Relaxed surfaces of Sc2O3 (Ia-3)

Miller indices refer to the conventional cell with roughly a = 9.8 Å. A slab's termination, or an adsorbate's site, needn't be the most stable one. Unless it was free, the lattice is the bulk crystal's, which may come from another functional.

A (100) slab with O10 beyond the crystal's formula (76 O and 44 Sc atoms), relaxed in r2SCAN+rVV10:
120
Lattice="9.814 0 0 0 9.814 0 0 0 31.9554" pbc="T T F"
O 0.589 2.209 6.979
O 9.225 2.698 6.979
Sc 0 2.453 9.125
Sc 4.907 7.36 9.207
O 8.453 1.015 9.723
O 1.361 3.892 9.723
O 6.266 5.928 9.71
O 3.548 8.793 9.71
O 5.344 1.949 10.005
O 4.47 2.958 10.005
O 9.379 6.854 10.003
O 0.435 7.867 10.003
O 1.227 1.283 10.24
O 8.587 3.624 10.24
O 3.695 6.211 10.257
O 6.119 8.51 10.257
Sc 9.666 0.05 11.026
Sc 7.439 2.181 11.047
Sc 2.375 2.726 11.047
Sc 0.148 4.857 11.026
Sc 5.063 4.944 11.034
Sc 4.751 9.777 11.034
Sc 7.298 7.074 11.059
Sc 2.516 7.647 11.059
O 3.452 1.264 12.066
O 6.362 3.643 12.066
O 1.455 6.174 12.063
O 8.359 8.547 12.063
O 6.156 0.951 12.35
O 3.658 3.956 12.35
O 8.847 1.401 12.382
O 0.967 3.506 12.382
O 8.562 5.857 12.354
O 5.875 6.304 12.381
O 3.939 8.417 12.381
O 1.252 8.864 12.354
Sc 4.907 2.453 13.148
Sc 0 7.36 13.148
Sc 7.673 0.015 13.511
Sc 2.141 4.892 13.511
Sc 7.049 4.921 13.518
Sc 2.765 9.8 13.518
Sc 0 2.453 13.884
Sc 4.907 7.36 13.883
O 1.272 0.92 14.582
O 8.542 3.987 14.582
O 3.636 5.827 14.579
O 6.178 8.894 14.579
O 3.968 1.388 14.69
O 5.846 3.519 14.69
O 0.939 6.294 14.689
O 8.875 8.427 14.689
O 8.419 1.297 15.048
O 1.395 3.61 15.048
O 6.301 6.205 15.048
O 3.513 8.516 15.048
Sc 0 0 15.978
Sc 4.907 0 15.978
Sc 2.452 2.095 15.979
Sc 7.362 2.812 15.979
Sc 0 4.907 15.978
Sc 4.907 4.907 15.978
Sc 2.452 7.002 15.976
Sc 7.362 7.719 15.976
O 6.301 1.298 16.908
O 3.513 3.609 16.908
O 8.419 6.204 16.907
O 1.395 8.517 16.907
O 0.939 1.387 17.267
O 8.875 3.52 17.267
O 3.968 6.295 17.266
O 5.846 8.426 17.266
O 3.636 0.92 17.376
O 6.178 3.987 17.376
O 1.272 5.827 17.374
O 8.542 8.894 17.374
Sc 4.907 2.453 18.072
Sc 0 7.36 18.071
Sc 7.049 0.014 18.437
Sc 2.765 4.893 18.437
Sc 7.673 4.922 18.444
Sc 2.141 9.799 18.444
Sc 0 2.453 18.807
Sc 4.907 7.36 18.807
O 8.562 0.95 19.601
O 5.875 1.397 19.574
O 3.939 3.51 19.574
O 1.252 3.957 19.601
O 6.156 5.858 19.606
O 8.847 6.308 19.573
O 0.967 8.413 19.573
O 3.658 8.863 19.606
O 1.455 1.267 19.893
O 8.359 3.64 19.893
O 3.452 6.171 19.889
O 6.362 8.55 19.889
Sc 5.063 0.037 20.922
Sc 7.298 2.167 20.896
Sc 2.516 2.74 20.896
Sc 4.751 4.87 20.922
Sc 9.666 4.957 20.929
Sc 7.439 7.088 20.908
Sc 2.375 7.633 20.908
Sc 0.148 9.764 20.929
O 3.695 1.304 21.699
O 6.119 3.603 21.699
O 1.227 6.19 21.715
O 8.587 8.531 21.715
O 9.379 1.947 21.952
O 0.435 2.96 21.952
O 5.344 6.856 21.951
O 4.47 7.865 21.951
O 6.266 1.021 22.246
O 3.548 3.886 22.246
O 8.453 5.922 22.233
O 1.361 8.799 22.233
Sc 4.907 2.453 22.749
Sc 0 7.36 22.83
O 0.589 7.116 24.976
O 9.225 7.605 24.976

A (100) slab with O10 beyond the crystal's formula (76 O and 44 Sc atoms, net moment 0.4 μB), relaxed in r2SCAN+rVV10:
120
Lattice="9.814 0 0 0 9.814 0 0 0 31.9554" pbc="T T F"
O 0.432 2.012 6.82
O 9.382 2.895 6.82
Sc 0 2.453 9.191
Sc 4.907 7.36 9.221
O 8.452 1.017 9.719
O 1.362 3.89 9.719
O 6.268 5.924 9.711
O 3.546 8.797 9.711
O 5.339 1.951 9.944
O 4.475 2.956 9.944
O 9.383 6.858 9.944
O 0.431 7.863 9.944
O 1.222 1.297 10.252
O 8.592 3.61 10.252
O 3.691 6.211 10.261
O 6.123 8.51 10.261
Sc 9.663 0.046 11.04
Sc 0.151 4.861 11.04
Sc 5.059 4.948 11.044
Sc 4.755 9.773 11.044
Sc 7.429 2.164 11.063
Sc 2.385 2.743 11.063
Sc 7.298 7.067 11.066
Sc 2.516 7.654 11.066
O 3.455 1.266 12.057
O 6.359 3.641 12.057
O 1.451 6.174 12.056
O 8.363 8.547 12.056
O 6.161 0.954 12.347
O 3.653 3.953 12.347
O 8.559 5.86 12.349
O 1.255 8.861 12.349
O 8.85 1.399 12.382
O 0.964 3.508 12.382
O 5.872 6.305 12.381
O 3.942 8.416 12.381
Sc 4.907 2.453 13.152
Sc 0 7.36 13.151
Sc 7.668 0.014 13.515
Sc 2.146 4.893 13.515
Sc 7.054 4.92 13.517
Sc 2.76 9.801 13.517
Sc 0 2.453 13.891
Sc 4.907 7.36 13.89
O 1.271 0.923 14.583
O 8.543 3.984 14.583
O 3.636 5.83 14.582
O 6.178 8.891 14.582
O 3.967 1.387 14.688
O 5.847 3.52 14.688
O 0.94 6.293 14.688
O 8.874 8.428 14.688
O 8.417 1.296 15.046
O 1.397 3.611 15.046
O 6.303 6.203 15.045
O 3.511 8.518 15.045
Sc 0 0 15.978
Sc 4.907 0 15.978
Sc 2.453 2.094 15.978
Sc 7.361 2.813 15.978
Sc 0 4.907 15.978
Sc 4.907 4.907 15.978
Sc 2.453 7.001 15.977
Sc 7.361 7.72 15.977
O 6.303 1.296 16.91
O 3.511 3.611 16.91
O 8.417 6.203 16.909
O 1.397 8.518 16.909
O 0.94 1.386 17.268
O 8.874 3.521 17.268
O 3.967 6.294 17.267
O 5.847 8.427 17.267
O 3.636 0.923 17.373
O 6.178 3.984 17.373
O 1.271 5.83 17.372
O 8.543 8.891 17.372
Sc 4.907 2.453 18.065
Sc 0 7.36 18.064
Sc 7.054 0.013 18.438
Sc 2.76 4.894 18.438
Sc 7.668 4.921 18.44
Sc 2.146 9.8 18.44
Sc 0 2.453 18.804
Sc 4.907 7.36 18.804
O 8.559 0.953 19.607
O 5.872 1.398 19.575
O 3.942 3.509 19.575
O 1.255 3.954 19.607
O 6.161 5.861 19.608
O 8.85 6.306 19.573
O 0.964 8.415 19.573
O 3.653 8.86 19.608
O 1.451 1.267 19.9
O 8.363 3.64 19.9
O 3.455 6.173 19.898
O 6.359 8.548 19.898
Sc 5.059 0.041 20.912
Sc 7.298 2.16 20.889
Sc 2.516 2.747 20.889
Sc 4.755 4.866 20.912
Sc 9.663 4.953 20.916
Sc 7.429 7.071 20.893
Sc 2.385 7.65 20.893
Sc 0.151 9.768 20.916
O 3.691 1.304 21.694
O 6.123 3.603 21.694
O 1.222 6.204 21.703
O 8.592 8.517 21.703
O 9.383 1.951 22.011
O 0.431 2.956 22.011
O 5.339 6.858 22.011
O 4.475 7.863 22.011
O 6.268 1.017 22.244
O 3.546 3.89 22.244
O 8.452 5.924 22.237
O 1.362 8.797 22.237
Sc 4.907 2.453 22.734
Sc 0 7.36 22.764
O 0.432 6.919 25.135
O 9.382 7.802 25.135

A (100) slab with Sc6O beyond the crystal's formula (70 O and 52 Sc atoms), relaxed in r2SCAN+rVV10:
122
Lattice="9.814 0 0 0 9.814 0 0 0 29.621" pbc="T T F"
Sc 2.037 5.2 7.515
Sc 7.755 9.485 7.548
Sc 2.843 0.075 7.6
Sc 7.058 4.994 7.677
Sc 4.908 7.372 7.846
Sc 0.055 2.468 7.916
O 1.246 0.847 8.492
O 8.62 4.047 8.473
O 3.633 5.787 8.474
O 6.169 8.942 8.515
O 3.885 1.34 8.632
O 5.981 3.637 8.592
O 8.374 1.246 8.688
O 1.005 6.297 8.682
O 1.443 3.629 8.825
O 3.545 8.53 8.949
O 6.2 6.214 9.036
Sc 7.348 2.78 9.834
Sc 4.911 0.063 9.898
Sc 2.482 2.122 9.894
Sc 4.892 4.832 9.877
Sc 0.036 4.944 9.915
Sc 2.46 7.034 9.931
Sc 9.806 9.813 9.936
Sc 7.322 7.692 9.961
O 6.338 1.294 10.83
O 8.434 6.185 10.83
O 1.383 8.546 10.836
O 3.489 3.614 10.858
O 0.928 1.408 11.171
O 8.876 3.506 11.159
O 3.97 6.288 11.186
O 5.816 8.46 11.207
O 3.626 0.96 11.314
O 6.19 3.943 11.286
O 1.292 5.861 11.329
O 8.525 8.862 11.284
Sc 4.916 2.459 12.025
Sc 9.813 7.36 12.019
Sc 7.706 4.888 12.339
Sc 2.107 0.017 12.363
Sc 2.811 4.915 12.369
Sc 7.005 9.812 12.362
Sc 9.809 2.461 12.699
Sc 4.904 7.358 12.701
O 8.531 0.933 13.417
O 1.286 3.973 13.425
O 6.193 5.837 13.41
O 3.616 8.88 13.422
O 5.848 1.387 13.524
O 3.974 3.518 13.532
O 8.875 6.292 13.519
O 0.937 8.429 13.524
O 1.389 1.291 13.87
O 8.422 3.62 13.865
O 3.517 6.197 13.882
O 6.296 8.525 13.879
Sc 0 0 14.81
Sc 4.907 0 14.81
Sc 7.364 2.099 14.81
Sc 2.453 2.81 14.817
Sc 0 4.907 14.81
Sc 4.907 4.907 14.81
Sc 7.361 7.004 14.804
Sc 2.45 7.715 14.811
O 3.518 1.289 15.742
O 6.297 3.617 15.739
O 1.392 6.194 15.756
O 8.425 8.523 15.751
O 8.877 1.385 16.097
O 0.939 3.522 16.102
O 5.84 6.296 16.089
O 3.966 8.427 16.096
O 6.198 0.934 16.199
O 3.621 3.977 16.211
O 8.528 5.841 16.196
O 1.283 8.881 16.204
Sc 4.91 2.456 16.92
Sc 0.005 7.353 16.922
Sc 2.809 0.002 17.259
Sc 2.108 4.926 17.282
Sc 7.003 4.899 17.252
Sc 7.707 9.797 17.258
Sc 0.001 2.454 17.602
Sc 4.898 7.355 17.596
O 1.289 0.952 18.337
O 8.522 3.953 18.292
O 3.624 5.871 18.335
O 6.188 8.854 18.307
O 3.998 1.354 18.414
O 5.844 3.526 18.435
O 8.886 8.406 18.45
O 0.938 6.308 18.462
O 8.431 1.268 18.785
O 1.38 3.629 18.791
O 6.325 6.2 18.763
O 3.476 8.52 18.791
Sc 0.008 0.001 19.685
Sc 2.492 2.122 19.66
Sc 7.354 2.78 19.69
Sc 9.778 4.87 19.706
Sc 4.922 4.982 19.744
Sc 7.332 7.692 19.727
Sc 4.903 9.751 19.723
Sc 2.466 7.034 19.787
O 3.614 3.6 20.585
O 6.269 1.284 20.672
O 8.37 6.185 20.796
O 8.809 3.517 20.939
O 1.44 8.568 20.933
O 3.833 6.177 21.029
O 5.929 8.474 20.989
O 3.645 0.872 21.106
O 6.181 4.027 21.147
O 1.194 5.767 21.148
O 8.568 8.967 21.129
Sc 9.759 7.346 21.705
Sc 4.906 2.442 21.775
Sc 2.756 4.82 21.944
Sc 6.971 9.739 22.021
Sc 2.059 0.329 22.073
Sc 7.777 4.614 22.106

A (100) slab with Sc4O beyond the crystal's formula (70 O and 50 Sc atoms), relaxed in r2SCAN+rVV10:
120
Lattice="9.814 0 0 0 9.814 0 0 0 29.621" pbc="T T F"
Sc 2.85 0.214 7.562
Sc 2.056 5.007 7.562
Sc 7.792 9.62 7.582
Sc 9.787 2.463 7.841
Sc 4.891 7.353 7.921
O 1.272 0.874 8.524
O 3.64 5.744 8.47
O 6.157 8.943 8.456
O 3.919 1.391 8.645
O 8.563 3.857 8.59
O 1.005 6.236 8.599
O 8.812 8.42 8.653
O 8.429 1.222 8.858
O 1.406 3.606 8.869
O 3.517 8.516 8.861
O 6.153 6.281 9.052
Sc 9.75 4.945 9.819
Sc 4.919 0.058 9.898
Sc 2.456 2.133 9.921
Sc 7.524 2.761 9.944
Sc 2.386 7.019 9.883
Sc 7.351 7.666 9.91
Sc 9.807 9.752 9.91
Sc 4.897 5.019 9.963
O 6.325 1.286 10.822
O 3.511 3.644 10.849
O 1.407 8.524 10.843
O 8.408 6.187 10.853
O 0.935 1.386 11.189
O 8.919 3.538 11.231
O 6.221 3.954 11.164
O 3.943 6.325 11.177
O 5.826 8.447 11.184
O 3.634 0.958 11.308
O 1.274 5.85 11.283
O 8.533 8.856 11.325
Sc 4.923 2.47 11.988
Sc 9.812 7.345 12.023
Sc 2.105 0.01 12.361
Sc 2.78 4.917 12.36
Sc 7.717 4.898 12.35
Sc 7.012 9.809 12.352
Sc 0.011 2.449 12.721
Sc 4.902 7.38 12.707
O 8.53 0.935 13.425
O 1.292 3.972 13.431
O 6.182 5.831 13.397
O 3.62 8.886 13.425
O 5.845 1.394 13.514
O 3.98 3.521 13.52
O 8.869 6.29 13.526
O 0.939 8.426 13.524
O 1.401 1.288 13.884
O 8.421 3.619 13.882
O 3.516 6.199 13.867
O 6.29 8.522 13.872
Sc 0 0 14.81
Sc 4.907 0 14.81
Sc 7.361 2.098 14.808
Sc 2.465 2.812 14.814
Sc 0 4.907 14.81
Sc 4.907 4.907 14.81
Sc 7.349 7.002 14.807
Sc 2.453 7.716 14.813
O 3.524 1.292 15.749
O 1.393 6.195 15.739
O 8.413 8.526 15.737
O 6.298 3.615 15.754
O 8.875 1.388 16.097
O 0.945 3.524 16.095
O 5.834 6.293 16.101
O 3.969 8.42 16.107
O 6.194 0.928 16.196
O 3.632 3.983 16.224
O 8.522 5.842 16.19
O 1.284 8.879 16.196
Sc 4.912 2.434 16.914
Sc 9.803 7.365 16.9
Sc 2.802 0.004 17.269
Sc 2.097 4.916 17.271
Sc 7.034 4.897 17.261
Sc 7.709 9.804 17.26
Sc 0.002 2.469 17.598
Sc 4.891 7.344 17.633
O 1.281 0.958 18.296
O 8.54 3.964 18.338
O 6.18 8.856 18.313
O 3.988 1.367 18.437
O 5.871 3.489 18.444
O 0.894 6.276 18.39
O 8.879 8.428 18.432
O 3.593 5.86 18.456
O 8.407 1.29 18.778
O 1.406 3.627 18.768
O 6.303 6.17 18.772
O 3.489 8.528 18.799
Sc 0.007 0.062 19.711
Sc 2.463 2.148 19.711
Sc 7.428 2.795 19.738
Sc 4.917 4.795 19.658
Sc 2.29 7.053 19.677
Sc 7.358 7.68 19.7
Sc 4.895 9.756 19.723
Sc 0.064 4.868 19.802
O 3.661 3.533 20.568
O 6.297 1.298 20.76
O 8.408 6.208 20.752
O 1.385 8.592 20.763
O 1.002 1.394 20.968
O 8.809 3.578 21.022
O 1.251 5.957 21.031
O 5.895 8.423 20.976
O 8.542 8.94 21.097
O 3.657 0.871 21.165
O 6.174 4.07 21.151
Sc 4.923 2.461 21.7
Sc 0.027 7.351 21.78
Sc 2.022 0.194 22.039
Sc 7.758 4.807 22.059
Sc 6.964 9.6 22.058

A (100) slab with Sc4O beyond the crystal's formula (70 O and 50 Sc atoms, net moment 9.9 μB), relaxed in r2SCAN+rVV10:
120
Lattice="9.814 0 0 0 9.814 0 0 0 29.621" pbc="T T F"
Sc 2.048 4.998 7.597
Sc 7.782 9.581 7.57
Sc 2.822 0.047 7.652
Sc 9.733 2.447 7.832
Sc 4.995 7.33 7.879
O 3.672 5.704 8.403
O 1.236 0.837 8.473
O 6.17 8.962 8.51
O 3.881 1.316 8.61
O 8.57 3.871 8.558
O 1.022 6.231 8.622
O 8.817 8.413 8.668
O 1.397 3.57 8.845
O 8.395 1.229 8.857
O 3.554 8.47 8.896
O 6.163 6.295 9.075
Sc 9.734 4.933 9.834
Sc 4.937 0.059 9.919
Sc 2.464 2.117 9.905
Sc 7.421 2.801 9.895
Sc 4.932 4.94 9.902
Sc 2.423 6.992 9.911
Sc 7.356 7.677 9.935
Sc 9.787 9.756 9.915
O 6.328 1.287 10.847
O 3.491 3.625 10.837
O 1.409 8.52 10.824
O 8.415 6.188 10.855
O 0.929 1.386 11.163
O 8.901 3.54 11.215
O 3.951 6.296 11.172
O 5.827 8.449 11.2
O 3.628 0.955 11.299
O 6.205 3.973 11.254
O 1.274 5.841 11.289
O 8.537 8.863 11.335
Sc 4.92 2.474 11.996
Sc 0.006 7.34 12.023
Sc 2.105 0.007 12.356
Sc 7.011 -0.001 12.371
Sc 2.791 4.909 12.35
Sc 7.715 4.894 12.359
Sc 0.003 2.458 12.705
Sc 4.903 7.363 12.702
O 8.531 0.94 13.428
O 1.288 3.97 13.424
O 6.189 5.842 13.416
O 3.619 8.882 13.416
O 5.843 1.396 13.524
O 3.976 3.521 13.518
O 8.874 6.295 13.53
O 0.941 8.428 13.517
O 1.396 1.286 13.867
O 8.424 3.618 13.883
O 3.516 6.195 13.867
O 6.292 8.524 13.88
Sc 0 0 14.81
Sc 4.907 0 14.81
Sc 7.36 2.102 14.814
Sc 2.461 2.809 14.807
Sc 0 4.907 14.81
Sc 4.907 4.907 14.81
Sc 7.353 7.005 14.814
Sc 2.454 7.712 14.807
O 3.522 1.29 15.741
O 1.39 6.196 15.738
O 6.298 3.619 15.754
O 8.418 8.528 15.754
O 8.873 1.386 16.104
O 0.94 3.519 16.091
O 5.838 6.293 16.103
O 3.971 8.418 16.097
O 6.195 0.932 16.205
O 3.625 3.972 16.205
O 8.526 5.844 16.197
O 1.283 8.874 16.193
Sc 4.911 2.451 16.919
Sc 9.811 7.356 16.916
Sc 2.803 0.001 17.25
Sc 2.099 4.92 17.262
Sc 7.023 4.905 17.271
Sc 7.709 9.807 17.265
Sc 9.808 2.474 17.598
Sc 4.894 7.34 17.625
O 1.277 0.951 18.286
O 8.54 3.973 18.332
O 6.186 8.859 18.322
O 3.987 1.365 18.421
O 5.863 3.518 18.449
O 3.609 5.841 18.367
O 0.913 6.274 18.406
O 8.885 8.428 18.458
O 8.405 1.294 18.797
O 1.399 3.626 18.766
O 6.323 6.189 18.784
O 3.486 8.527 18.774
Sc 0.027 0.058 19.706
Sc 2.458 2.137 19.686
Sc 7.391 2.822 19.71
Sc 4.882 4.874 19.719
Sc 2.393 7.013 19.726
Sc 7.35 7.697 19.716
Sc 4.877 9.755 19.702
Sc 0.08 4.881 19.787
O 3.651 3.519 20.546
O 6.26 1.344 20.725
O 8.417 6.244 20.776
O 1.419 8.585 20.764
O 0.997 1.401 20.953
O 8.792 3.583 20.999
O 5.933 8.498 21.011
O 3.644 0.852 21.111
O 1.244 5.943 21.063
O 8.578 8.977 21.148
O 6.142 4.11 21.218
Sc 4.819 2.484 21.742
Sc 0.081 7.367 21.789
Sc 7.766 4.816 22.024
Sc 6.992 9.767 21.969
Sc 2.031 0.233 22.051

A (110) slab (48 O and 32 Sc atoms), relaxed in r2SCAN+rVV10 with the first 33 atoms held:
80
Lattice="8.4992 0 0 -2.8331 8.0131 0 0 0 27.6139" pbc="T T F"
Sc 0 0 11.241
O 7.495 1.857 11.167
Sc 2.833 4.007 11.241
O -1.828 6.156 11.314
O 3.314 1.964 11.488
Sc 5.463 2.147 11.489
O 0.747 3.906 11.561
Sc 5.463 5.152 12.727
O 1.005 0.992 12.812
O 0.481 6.817 12.818
O 4.662 7.148 12.886
Sc -0.203 2.718 12.975
Sc 2.63 6.724 12.975
O 5.185 0.768 13.065
O 6.267 3.281 13.139
O 3.434 4.729 13.133
Sc 3.036 0.858 13.224
O 0.601 4.01 14.39
O 6.413 5.782 14.463
Sc -2.63 7.869 14.461
O 3.58 2.331 14.637
Sc 5.666 2.003 14.71
Sc 0 6.01 14.71
O 7.752 1.675 14.784
Sc 2.63 4.15 14.959
O 2.086 6.237 14.958
O -0.601 8.01 15.031
Sc -0.203 3.149 16.196
O 5.065 0.725 16.282
O 5.065 7.291 16.288
Sc 3.036 1.289 16.445
O 6.147 3.239 16.356
Sc 5.869 5.296 16.445
O 6.267 0.065 7.48
O 3.558 1.86 7.553
Sc 3.133 3.83 7.72
O 1.979 5.547 7.727
O -1.884 6.603 7.704
Sc 5.669 1.95 7.895
Sc -0.019 5.989 7.934
Sc 8.21 0.145 8.075
O 7.712 2.193 8.075
O 5.037 4.035 8.071
Sc 2.635 7.085 9.086
O -0.61 4.737 9.332
O 2.239 3.278 9.387
Sc 5.865 5.31 9.417
O 0.509 7.215 9.386
Sc 3.024 1.278 9.476
O 1.005 0.87 9.638
O 4.655 7.01 9.625
O 5.168 1.16 9.675
Sc 0.175 2.816 9.728
O 4.931 4.114 10.894
Sc 0.217 5.851 11.03
O 2.355 6.045 10.967
O 3.841 4.878 16.541
O 1.837 3.015 16.611
O -0.467 5.216 16.632
Sc 3.054 6.849 16.655
O 2.05 0.093 17.878
Sc 5.841 1.847 17.933
O -0.503 2.002 17.875
O 1.837 5.841 18.12
O 3.837 2.129 18.246
Sc 5.649 7.997 18.231
Sc 2.858 3.957 18.286
O 6.127 5.941 18.408
Sc -0.2 6.127 18.536
O 3.561 7.9 18.543
Sc 2.514 1.097 19.591
O 6.16 2.792 19.726
O 1.771 3.04 19.669
Sc 2.591 6.692 19.749
Sc -0.182 2.693 19.759
Sc 5.864 4.696 19.944
O 3.856 5.105 19.876
O 0.515 0.746 20.048
O -0.594 4.757 19.971
O 0.775 7.458 20.048

A (111) slab (144 O and 96 Sc atoms), relaxed in r2SCAN+rVV10 with the first 80 atoms held:
240
Lattice="13.8791 0 0 6.9395 12.0196 0 0 0 31.0744" pbc="T T F"
O 13.953 1.857 13.116
O 8.511 11.027 13.116
O 19.173 11.155 13.116
O 10.336 1.675 13.374
O 3.222 2.231 13.374
O 7.26 8.113 13.374
O 15.777 4.732 13.52
O 10.088 8.01 13.52
O 15.772 11.297 13.52
O 7.187 2.043 13.64
O 5.115 4.774 13.64
O 8.517 5.203 13.64
Sc 3.221 0.144 13.917
Sc 5.205 2.718 13.917
Sc 12.144 2.718 13.917
Sc 8.923 3.149 13.917
Sc 6.691 6.154 13.917
Sc 5.454 9.158 13.917
Sc 0 0 14.121
Sc 6.94 0 14.121
Sc 3.47 6.01 14.121
Sc 10.409 6.01 14.121
Sc 15.365 2.861 14.324
Sc 14.128 5.866 14.324
Sc 11.895 8.871 14.324
Sc 8.674 9.302 14.324
Sc 15.614 9.302 14.324
Sc 17.598 11.876 14.324
O 12.302 6.817 14.601
O 15.704 7.245 14.601
O 13.632 9.977 14.601
O 5.047 0.722 14.721
O 10.73 4.01 14.721
O 5.042 7.288 14.721
O 13.558 3.906 14.868
O 17.596 9.789 14.868
O 10.483 10.344 14.868
O 1.645 0.865 15.125
O 12.307 0.992 15.125
O 6.866 10.162 15.125
O 8.511 3.014 15.949
O 5.294 3.142 15.949
O 7.013 5.864 15.949
O 7.26 0.1 16.207
O 3.396 5.682 16.207
O 10.162 6.237 16.207
O 15.772 3.284 16.353
O 8.838 8.738 16.353
O 17.028 12.017 16.353
O 14.126 6.049 16.473
O 12.055 8.781 16.473
O 15.456 9.209 16.473
Sc 5.454 1.145 16.751
Sc 10.16 4.15 16.751
Sc 5.205 6.724 16.751
Sc 12.144 6.724 16.751
Sc 15.863 7.155 16.751
Sc 13.63 10.16 16.751
Sc 6.94 4.007 16.954
Sc 13.879 4.007 16.954
Sc 10.409 10.016 16.954
Sc 17.349 10.016 16.954
Sc 11.895 0.858 17.157
Sc 1.735 1.289 17.157
Sc 8.674 1.289 17.157
Sc 3.719 3.863 17.157
Sc 8.426 6.868 17.157
Sc 7.188 9.873 17.157
O 13.632 1.964 17.434
O 19.241 10.824 17.434
O 8.764 11.252 17.434
O 11.986 4.729 17.555
O 17.67 8.016 17.555
O 11.981 11.294 17.555
O 3.717 1.776 17.701
O 10.483 2.331 17.701
O 6.619 7.913 17.701
O 6.866 2.149 17.958
O 8.585 4.872 17.958
O 5.368 4.999 17.958
O 5.286 3.009 7.494
O 8.63 3.073 7.494
O 6.902 5.937 7.494
O 7.17 0.053 7.799
O 3.401 5.784 7.799
O 10.248 6.183 7.799
O 14.064 6.07 7.906
O 12.104 8.824 7.906
O 15.469 9.145 7.906
O 15.714 3.24 7.974
O 8.828 8.811 7.974
O 17.095 11.989 7.974
Sc 6.94 4.007 8.221
Sc 12.13 6.77 8.276
Sc 15.83 7.12 8.276
Sc 13.677 10.149 8.276
Sc 5.554 1.208 8.39
Sc 10.056 4.206 8.39
Sc 5.208 6.605 8.39
Sc 8.683 1.29 8.513
Sc 3.715 3.855 8.513
Sc 13.983 4.099 8.529
Sc 8.42 6.875 8.513
Sc 10.438 9.88 8.529
Sc 17.217 10.06 8.529
Sc 11.827 0.811 8.784
Sc 1.728 1.372 8.784
O 13.545 1.941 8.827
Sc 7.263 9.837 8.784
O 19.305 10.76 8.827
O 8.787 11.338 8.827
O 12.03 4.687 9.06
O 17.683 8.075 9.06
O 11.923 11.277 9.06
O 3.709 1.751 9.255
O 10.508 2.337 9.255
O 6.601 7.932 9.255
O 6.918 2.183 9.477
O 5.371 4.937 9.477
O 8.53 4.9 9.477
O 15.453 7.013 10.275
O 12.226 7.15 10.275
O 13.958 9.877 10.275
O 14.213 4.089 10.541
O 10.314 9.686 10.541
O 17.111 10.264 10.541
O 8.84 0.721 10.705
O 3.144 4.003 10.705
O 8.834 7.295 10.705
O 12.049 0.721 10.806
O 1.539 1.224 10.806
O 7.23 10.074 10.806
Sc 13.582 2.155 11.095
Sc 12.381 5.146 11.069
Sc 17.111 8.149 11.069
Sc 12.145 10.744 11.069
Sc 19.101 10.685 11.095
Sc 8.954 11.199 11.095
Sc 3.493 2.047 11.287
Sc 10.36 2.002 11.287
Sc 6.966 7.971 11.287
Sc 13.879 8.013 11.298
Sc 7.212 1.871 11.472
Sc 4.954 4.838 11.472
Sc 8.652 5.31 11.472
Sc 15.644 5.292 11.496
Sc 10.64 7.845 11.496
Sc 15.353 10.903 11.496
O 5.365 2.799 11.777
O 8.773 3.247 11.777
O 6.681 5.974 11.777
O 3.777 0.004 11.889
O 11.987 3.269 11.889
O 5.054 8.746 11.889
O 10.661 5.775 12.031
O 17.427 6.345 12.031
O 13.55 11.919 12.031
O 13.805 6.152 12.283
O 15.528 8.88 12.283
O 12.304 9.008 12.283
O 15.454 7.019 18.792
O 12.23 7.146 18.792
O 13.953 9.875 18.792
O 14.209 4.107 19.043
O 10.331 9.681 19.043
O 17.097 10.252 19.043
O 8.831 0.737 19.185
O 3.162 4.003 19.185
O 8.825 7.28 19.185
O 12.046 0.76 19.297
O 1.574 1.207 19.297
O 7.198 10.052 19.297
Sc 13.607 2.135 19.602
Sc 12.405 5.124 19.578
Sc 17.118 8.181 19.578
Sc 12.114 10.734 19.578
Sc 19.106 10.716 19.602
Sc 8.925 11.188 19.602
Sc 3.446 1.96 19.787
Sc 10.459 2.005 19.787
Sc 13.879 8.013 19.776
Sc 6.914 8.055 19.787
Sc 7.236 1.852 19.979
Sc 4.925 4.827 19.979
Sc 8.657 5.341 19.979
Sc 15.613 5.283 20.006
Sc 10.648 7.877 20.006
Sc 15.377 10.88 20.006
O 5.4 2.782 20.268
O 8.769 3.286 20.268
O 6.649 5.952 20.268
O 3.796 0.003 20.369
O 11.978 3.285 20.369
O 5.045 8.731 20.369
O 10.647 5.762 20.533
O 17.445 6.34 20.533
O 13.545 11.938 20.533
O 13.8 6.15 20.8
O 15.533 8.876 20.8
O 12.305 9.013 20.8
O 13.9 1.824 21.598
O 8.509 11.089 21.598
O 19.228 11.126 21.598
O 10.31 1.67 21.82
O 3.23 2.256 21.82
O 7.278 8.094 21.82
O 15.835 4.749 22.015
O 10.075 7.951 22.015
O 15.728 11.339 22.015
O 7.273 2.066 22.247
O 5.092 4.688 22.247
O 8.453 5.266 22.247
Sc 5.211 2.635 22.29
Sc 8.992 3.196 22.29
Sc 6.616 6.189 22.29
Sc 10.541 5.966 22.545
Sc 17.321 6.146 22.545
Sc 13.776 11.927 22.545
Sc 3.225 0.152 22.562
Sc 12.135 2.717 22.562
Sc 5.459 9.151 22.562
Sc 15.264 2.799 22.685
Sc 8.671 9.421 22.685
Sc 17.702 11.82 22.685
Sc 14.081 5.877 22.799
Sc 11.928 8.907 22.799
Sc 15.628 9.256 22.799
Sc 0 0 22.853
O 5.105 0.767 23.1
O 10.663 4.037 23.1
O 5.051 7.216 23.1
O 12.289 6.882 23.168
O 15.654 7.202 23.168
O 13.694 9.956 23.168
O 13.649 3.954 23.275
O 17.51 9.844 23.275
O 10.478 10.242 23.275
O 12.189 0.933 23.581
O 1.653 0.997 23.581
O 6.977 10.089 23.581
